Relaxed crystal structures

V2ZnC (P63/mmc), relaxed in r2SCAN:
{"group": "P6_3/mmc", "cell": {"a": 2.892, "c": 13.022}, "sites": [["V", "4f", "1/3", "2/3", 0.5843], ["Zn", "2c", "1/3", "2/3", 0.25], ["C", "2a", 0, 0, 0]]}

NiBe2Zn (Fm-3m), relaxed in r2SCAN:
{"group": "Fm-3m", "cell": {"a": 5.365}, "sites": [["Be", "8c", 0.25, 0.25, 0.25], ["Ni", "4a", 0, 0, 0], ["Zn", "4b", 0.5, 0.5, 0.5]]}

CoBe3Zn2 (R-3m), relaxed in r2SCAN:
{"group": "R-3m", "cell": {"a": 4.39, "c": 10.821}, "sites": [["Co", "3a", 0, 0, 0], ["Be", "9d", 0.5, 0, 0.5], ["Zn", "6c", 0, 0, 0.3737]]}

PtCuBe3Zn (R3m), relaxed in r2SCAN:
{"group": "R3m", "cell": {"a": 4.468, "c": 10.862}, "sites": [["Cu", "3a", 0, 0, 0], ["Be", "9b", 0.5008, 0.4992, 0.5021], ["Pt", "3a", 0, 0, 0.3857], ["Zn", "3a", 0, 0, 0.63]]}

LiNi2ZnB2 (Amm2), relaxed in r2SCAN:
{"group": "Amm2", "cell": {"a": 2.951, "b": 2.687, "c": 15.366}, "sites": [["B", "2a", 0, 0, 0.034], ["B", "2b", 0.5, 0, 0.9668], ["Ni", "2b", 0.5, 0, 0.576], ["Ni", "2a", 0, 0, 0.4302], ["Zn", "2a", 0, 0, 0.1867], ["Li", "2b", 0.5, 0, 0.8109]]}

LiNiB (Cmcm), no spin, relaxed in r2SCAN:
{"group": "Cmcm", "cell": {"a": 2.687, "b": 16.752, "c": 2.978}, "sites": [["Li", "4c", 0, 0.1734, 0.25], ["Ni", "4c", 0, 0.4359, 0.25], ["B", "4c", 0, 0.0325, 0.25]]}

RhBe3Zn2 (R-3m), relaxed in r2SCAN:
{"group": "R-3m", "cell": {"a": 4.515, "c": 11.301}, "sites": [["Rh", "3a", 0, 0, 0], ["Be", "9d", 0.5, 0, 0.5], ["Zn", "6c", 0, 0, 0.3754]]}

RhBe3Zn2 (R3m), no spin, relaxed in r2SCAN:
{"group": "R3m", "cell": {"a": 4.449, "c": 11.038}, "sites": [["Zn", "3a", 0, 0, 0], ["Be", "9b", 0.5008, 0.4992, 0.5003], ["Rh", "3a", 0, 0, 0.3822], ["Zn", "3a", 0, 0, 0.6239]]}

NiCuBe3Zn (R3m), relaxed in r2SCAN:
{"group": "R3m", "cell": {"a": 4.328, "c": 10.74}, "sites": [["Cu", "3a", 0, 0, 0], ["Be", "9b", 0.5008, 0.4992, 0.5001], ["Ni", "3a", 0, 0, 0.3831], ["Zn", "3a", 0, 0, 0.6254]]}

V2ZnC (R-3m), relaxed in r2SCAN:
{"group": "R-3m", "cell": {"a": 2.883, "c": 19.606}, "sites": [["C", "3a", 0, 0, 0], ["Zn", "3b", 0, 0, 0.5], ["V", "6c", 0, 0, 0.2769]]}
